Relaxed structures: P63mc GaN(11-20) on I4/mcm Ba3SiO5(110)

2 cells of GaN(11-20) on 1 of Ba3SiO5(110), with [1-10-1] along [1-11]; the film is strained by +2.0% and −1.1% in the plane and −0.3% along its normal. The learned potential PET-MAD placed the film on the substrate, for up to three pairs of terminations. DFT then relaxed up to 6 Å on each side of the interface, with the rest of the substrate held and the rest of the film rigid, and the same atoms of each slab alone.

The interface (24 Ba, 48 Ga, 48 N, 40 O and 8 Si atoms), relaxed in r2SCAN+rVV10:
168
Lattice="7.6082 0 0 -0.6962 7.5763 0 0 0 53.76" pbc="T T F"
Ba 1.722 1.895 7.347
O 6.518 4.481 7.764
O 3.862 6.892 7.762
Si 3.742 0.054 8.931
O 3.803 1.718 8.892
O 7.258 2.069 8.887
Si -0.288 3.734 8.936
O 1.365 3.944 8.9
Ba 4.003 4.388 8.9
Ba 6.361 6.976 8.895
O 1.393 7.417 8.886
O 6.668 4.319 10.341
O 3.689 7.037 10.337
Ba 1.728 1.893 10.904
Ba 5.532 1.896 11.523
O 3.5 3.836 11.486
Ba 1.38 5.682 11.52
O 6.867 7.53 11.483
Ba 5.183 5.685 12.236
O 3.077 0.663 12.827
O 0.379 3.125 12.827
Si 3.804 0 14.14
O 5.416 0.307 14.14
Ba 0.471 0.517 14.14
Ba 2.984 3.271 14.14
O 5.648 3.481 14.14
Si -0.348 3.788 14.14
O -0.19 5.422 14.14
O 2.949 5.943 14.14
O 3.077 0.663 15.454
O 0.379 3.125 15.454
Ba 5.184 5.682 16.005
O 0 0 16.704
Ba 5.532 1.894 16.704
O 3.456 3.788 16.704
Ba 1.38 5.682 16.704
Ba 1.728 1.894 17.404
O 6.533 4.451 17.954
O 3.835 6.913 17.954
Si 3.804 0 19.268
O 3.963 1.633 19.268
O 7.101 2.155 19.268
Si -0.348 3.788 19.268
O 1.264 4.096 19.268
Ba 3.927 4.305 19.268
Ba 6.44 7.059 19.268
O 1.496 7.269 19.268
O 6.533 4.451 20.582
O 3.835 6.913 20.582
Ba 1.728 1.894 21.132
Ba 5.527 1.899 21.844
Ba 1.387 5.675 21.845
O 0.045 0.037 21.867
O 3.427 3.739 21.851
Ba 5.184 5.677 22.514
O 0.382 3.116 23.143
O 3.035 0.697 23.198
O 3.015 5.881 24.248
O 5.483 0.272 24.259
O 5.582 3.537 24.308
O -0.24 5.487 24.298
Si 7.192 3.855 24.366
Si 3.184 7.509 24.377
Ba 0.513 0.556 24.469
Ba 2.934 3.196 24.506
O 3.339 0.421 25.83
O 0.195 3.316 25.77
Ba 5.13 5.681 26.329
Ba 5.644 1.893 26.692
Ba 1.391 5.618 26.673
O 3.332 3.972 27.049
O 6.584 7.541 27.102
Ga 0.304 0.012 28.889
Ga 3.741 3.771 28.889
N 1.532 1.433 28.996
N 5.031 5.197 28.986
N 4.635 2.057 29.051
N 0.482 5.848 29.063
Ga 3.243 0.868 29.29
Ga 6.744 4.642 29.388
N 6.742 0.177 30.502
Ga 1.279 2.527 30.529
N 2.594 3.968 30.497
Ga 4.736 6.326 30.53
Ga 5.777 1.859 30.569
N 7.097 3.284 30.631
Ga 1.643 5.66 30.567
N 2.95 7.09 30.576
Ga 3.71 3.776 32.108
N 5.027 5.217 32.142
Ga -0.441 7.569 32.108
Ga 3.353 0.63 32.196
N 1.573 1.429 32.152
N 4.664 2.064 32.167
Ga 6.812 4.42 32.226
N 0.517 5.853 32.166
N 6.75 0.171 33.714
Ga 5.787 1.872 33.738
Ga 1.293 2.515 33.732
N 2.598 3.962 33.714
Ga 1.638 5.665 33.738
Ga 4.746 6.305 33.729
N 2.957 7.094 33.744
N 7.109 3.3 33.757
Ga 3.36 0.623 35.316
N 1.572 1.421 35.316
N 4.668 2.068 35.315
Ga 3.709 3.775 35.315
Ga 6.816 4.411 35.316
N 5.028 5.209 35.316
N 0.516 5.856 35.315
Ga -0.443 7.563 35.315
N 6.744 0.174 36.901
Ga 5.785 1.881 36.901
Ga 1.284 2.517 36.902
N 7.105 3.315 36.902
N 2.592 3.962 36.901
Ga 1.633 5.669 36.901
Ga 4.74 6.305 36.902
N 2.952 7.103 36.902
Ga 3.36 0.623 38.488
N 1.572 1.421 38.488
N 4.668 2.068 38.488
Ga 3.709 3.775 38.488
Ga 6.816 4.411 38.488
N 5.028 5.209 38.488
N 0.516 5.856 38.488
Ga -0.443 7.563 38.488
N 6.744 0.174 40.074
Ga 5.785 1.881 40.074
Ga 1.284 2.517 40.075
N 7.105 3.315 40.075
N 2.592 3.962 40.074
Ga 1.633 5.669 40.074
Ga 4.74 6.305 40.075
N 2.952 7.103 40.075
Ga 3.36 0.623 41.661
N 1.572 1.421 41.661
N 4.668 2.068 41.661
Ga 3.709 3.775 41.661
Ga 6.816 4.411 41.661
N 5.028 5.209 41.661
N 0.516 5.856 41.661
Ga -0.443 7.563 41.661
N 6.755 0.172 43.249
Ga 5.794 1.88 43.221
Ga 1.283 2.526 43.22
N 7.101 3.325 43.249
N 2.603 3.96 43.249
Ga 1.642 5.669 43.221
Ga 4.739 6.314 43.22
N 2.949 7.114 43.249
N 1.569 1.419 44.834
N 4.665 2.064 44.835
N 5.025 5.207 44.834
N 0.512 5.852 44.835
Ga 3.346 0.638 44.873
Ga 3.727 3.763 44.874
Ga 6.802 4.426 44.873
Ga -0.426 7.551 44.874
Ga 6.013 1.839 46.178
Ga 1.221 2.74 46.178
Ga 1.86 5.627 46.178
Ga 4.677 6.528 46.178
N 6.739 0.149 46.406
N 7.079 3.31 46.409
N 2.587 3.937 46.406
N 2.927 7.098 46.409

The strained slab of P63mc GaN(11-20) alone (48 Ga and 48 N atoms), relaxed in r2SCAN+rVV10:
96
Lattice="7.6082 0 0 -0.6962 7.5763 0 0 0 30.72" pbc="T T F"
N 1.549 1.407 6.654
N 4.656 2.043 6.654
N 5.005 5.195 6.654
N 0.504 5.831 6.654
Ga 3.298 0.833 6.867
Ga 3.925 3.732 6.867
Ga 6.754 4.622 6.867
Ga -0.228 7.521 6.866
N 6.733 0.168 8.223
Ga 5.795 1.867 8.182
Ga 1.269 2.525 8.182
N 7.1 3.304 8.223
N 2.581 3.957 8.223
Ga 1.643 5.655 8.182
Ga 4.725 6.313 8.182
N 2.948 7.092 8.223
Ga 3.356 0.628 9.831
N 1.567 1.427 9.812
N 4.674 2.063 9.812
Ga 3.715 3.772 9.831
Ga 6.812 4.417 9.831
N 5.023 5.215 9.812
N 0.522 5.851 9.812
Ga -0.437 7.56 9.831
N 6.739 0.173 11.397
Ga 5.784 1.88 11.391
Ga 1.283 2.515 11.392
N 7.105 3.31 11.397
N 2.586 3.961 11.397
Ga 1.632 5.668 11.391
Ga 4.739 6.303 11.392
N 2.952 7.099 11.397
Ga 3.359 0.623 12.977
N 1.572 1.42 12.977
N 4.667 2.067 12.976
Ga 3.708 3.774 12.976
Ga 6.815 4.411 12.977
N 5.028 5.208 12.977
N 0.515 5.856 12.976
Ga -0.444 7.562 12.976
N 6.743 0.173 14.562
Ga 5.784 1.88 14.563
Ga 1.283 2.517 14.563
N 7.104 3.314 14.563
N 2.591 3.961 14.562
Ga 1.632 5.668 14.563
Ga 4.739 6.305 14.563
N 2.951 7.102 14.563
Ga 3.359 0.623 16.15
N 1.572 1.42 16.15
N 4.667 2.067 16.149
Ga 3.708 3.774 16.149
Ga 6.815 4.411 16.15
N 5.028 5.208 16.15
N 0.515 5.856 16.149
Ga -0.444 7.562 16.149
N 6.743 0.173 17.735
Ga 5.784 1.88 17.735
Ga 1.283 2.517 17.736
N 7.104 3.314 17.736
N 2.591 3.961 17.735
Ga 1.632 5.668 17.735
Ga 4.739 6.305 17.736
N 2.951 7.102 17.736
Ga 3.359 0.623 19.323
N 1.572 1.42 19.323
N 4.667 2.067 19.322
Ga 3.708 3.774 19.322
Ga 6.815 4.411 19.323
N 5.028 5.208 19.323
N 0.515 5.856 19.322
Ga -0.444 7.562 19.322
N 6.754 0.171 20.911
Ga 5.793 1.88 20.882
Ga 1.282 2.525 20.881
N 7.101 3.325 20.911
N 2.602 3.959 20.911
Ga 1.641 5.668 20.882
Ga 4.738 6.313 20.881
N 2.948 7.113 20.911
Ga 3.345 0.637 22.535
N 1.568 1.418 22.495
N 4.664 2.063 22.496
Ga 3.726 3.762 22.536
Ga 6.801 4.425 22.535
N 5.024 5.206 22.495
N 0.511 5.852 22.496
Ga -0.426 7.55 22.536
Ga 6.012 1.838 23.839
Ga 1.22 2.739 23.839
Ga 1.859 5.626 23.839
Ga 4.676 6.527 23.839
N 6.739 0.148 24.067
N 7.078 3.309 24.07
N 2.586 3.936 24.067
N 2.926 7.097 24.07

The interface (24 Ba, 48 Ga, 48 N, 40 O and 8 Si atoms), relaxed in r2SCAN+rVV10:
168
Lattice="7.6082 0 0 -0.6962 7.5763 0 0 0 53.76" pbc="T T F"
O -0.023 0.604 6.956
Ba 5.591 1.743 7.134
Ba 1.767 1.782 7.563
O 3.814 7.181 8.105
O 6.285 4.064 8.15
Ba 6.555 6.837 9.221
O 1.196 3.895 9.278
Si 7.189 3.6 9.427
Si 3.809 0.111 9.478
O 3.932 1.762 9.53
Ba 3.792 4.44 9.475
O 1.499 7.402 9.528
O 7.095 1.96 9.58
O 6.564 4.377 10.736
O 3.868 6.948 10.728
Ba 1.687 1.885 11.324
O 3.416 3.888 11.938
Ba 5.557 1.844 11.956
Ba 1.328 5.705 12.044
O 6.917 7.499 12.024
Ba 5.184 5.682 12.714
O 3.077 0.663 13.264
O 0.379 3.125 13.264
Si 3.804 0 14.578
O 5.416 0.307 14.578
Ba 0.471 0.517 14.578
Ba 2.984 3.271 14.578
O 5.648 3.481 14.578
Si -0.348 3.788 14.578
O -0.19 5.422 14.578
O 2.949 5.943 14.578
O 3.077 0.663 15.892
O 0.379 3.125 15.892
Ba 5.184 5.682 16.442
O 0 0 17.142
Ba 5.532 1.894 17.142
O 3.456 3.788 17.142
Ba 1.38 5.682 17.142
Ba 1.728 1.894 17.842
O 6.533 4.451 18.392
O 3.835 6.913 18.392
Si 3.804 0 19.706
O 3.963 1.633 19.706
O 7.101 2.155 19.706
Si -0.348 3.788 19.706
O 1.264 4.096 19.706
Ba 3.927 4.305 19.706
Ba 6.44 7.059 19.706
O 1.496 7.269 19.706
O 6.533 4.451 21.02
O 3.835 6.913 21.02
Ba 1.728 1.894 21.57
Ba 5.497 1.91 22.237
O 7.584 0.085 22.339
O 3.465 3.696 22.311
Ba 1.391 5.627 22.322
Ba 5.159 5.657 22.953
O 0.337 3.199 23.459
O 2.989 0.538 23.554
O 5.339 0.219 24.825
Ba 0.368 0.702 24.79
O 5.661 3.615 24.802
Si -0.335 3.885 24.79
O -0.221 5.545 24.797
O 3.014 5.761 24.783
Si 3.043 7.411 24.832
Ba 3.182 3.009 25.116
O 0.485 3.287 26.053
O 2.931 0.325 26.158
Ba 5.211 5.79 26.645
Ba 1.409 5.525 27.044
O 3.526 4.394 27.59
Ga 3.708 3.582 29.23
N 5.94 6.056 29.343
N 2.373 2.257 29.393
N 5.496 2.892 29.411
N 1.376 6.718 29.454
Ga 3.162 0.634 29.619
Ga 6.6 4.303 29.671
Ga -0.359 7.317 29.713
Ga 5.779 1.802 30.927
Ga 1.309 2.45 30.936
N 3.446 4.766 30.894
Ga 4.725 6.205 30.903
N 4.506 0.338 30.953
N -0.037 1.03 31.021
N 0.357 4.15 30.988
Ga 1.693 5.562 30.965
Ga 3.73 3.685 32.505
N 5.864 6.03 32.529
Ga 3.372 0.537 32.575
N 2.418 2.243 32.559
N 5.514 2.883 32.56
Ga 6.822 4.32 32.59
N 1.363 6.674 32.565
Ga -0.431 7.47 32.602
N 4.501 0.342 34.137
Ga 5.796 1.795 34.135
Ga 1.308 2.431 34.134
N 0.349 4.136 34.144
N 3.44 4.775 34.117
Ga 1.66 5.576 34.139
Ga 4.753 6.207 34.126
N -0.021 1.005 34.151
Ga 3.376 0.534 35.718
N 2.419 2.242 35.718
N 5.513 2.888 35.717
Ga 3.726 3.687 35.717
Ga 6.832 4.323 35.718
N 5.875 6.03 35.718
N 1.361 6.676 35.717
Ga -0.426 7.475 35.717
N 4.495 0.348 37.304
N -0.019 0.994 37.303
Ga 5.802 1.793 37.303
Ga 1.3 2.428 37.304
N 0.342 4.136 37.304
N 3.437 4.782 37.303
Ga 1.65 5.581 37.303
Ga 4.756 6.217 37.304
Ga 3.376 0.534 38.89
N 2.419 2.242 38.89
N 5.513 2.888 38.89
Ga 3.726 3.687 38.89
Ga 6.832 4.323 38.89
N 5.875 6.03 38.89
N 1.361 6.676 38.89
Ga -0.426 7.475 38.89
N 4.495 0.348 40.477
N -0.019 0.994 40.476
Ga 5.802 1.793 40.476
Ga 1.3 2.428 40.477
N 0.342 4.136 40.477
N 3.437 4.782 40.476
Ga 1.65 5.581 40.476
Ga 4.756 6.217 40.477
Ga 3.376 0.534 42.063
N 2.419 2.242 42.063
N 5.513 2.888 42.063
Ga 3.726 3.687 42.063
Ga 6.832 4.323 42.063
N 5.875 6.03 42.063
N 1.361 6.676 42.063
Ga -0.426 7.475 42.063
Ga 5.803 1.784 43.623
Ga 1.291 2.428 43.622
Ga 1.651 5.572 43.623
Ga 4.747 6.217 43.622
N 4.484 0.35 43.651
N -0.016 0.983 43.651
N 0.331 4.138 43.651
N 3.44 4.771 43.651
N 2.42 2.245 45.236
N 5.517 2.892 45.237
N 5.876 6.034 45.236
N 1.365 6.68 45.237
Ga 3.36 0.548 45.276
Ga 3.739 3.67 45.276
Ga 6.816 4.336 45.276
Ga -0.413 7.458 45.276
Ga 5.865 1.57 46.58
Ga 1.073 2.471 46.58
Ga 1.712 5.358 46.58
Ga 4.529 6.259 46.58
N 4.497 0.373 46.811
N 0.005 1.001 46.808
N 0.345 4.161 46.811
N 3.461 4.789 46.808
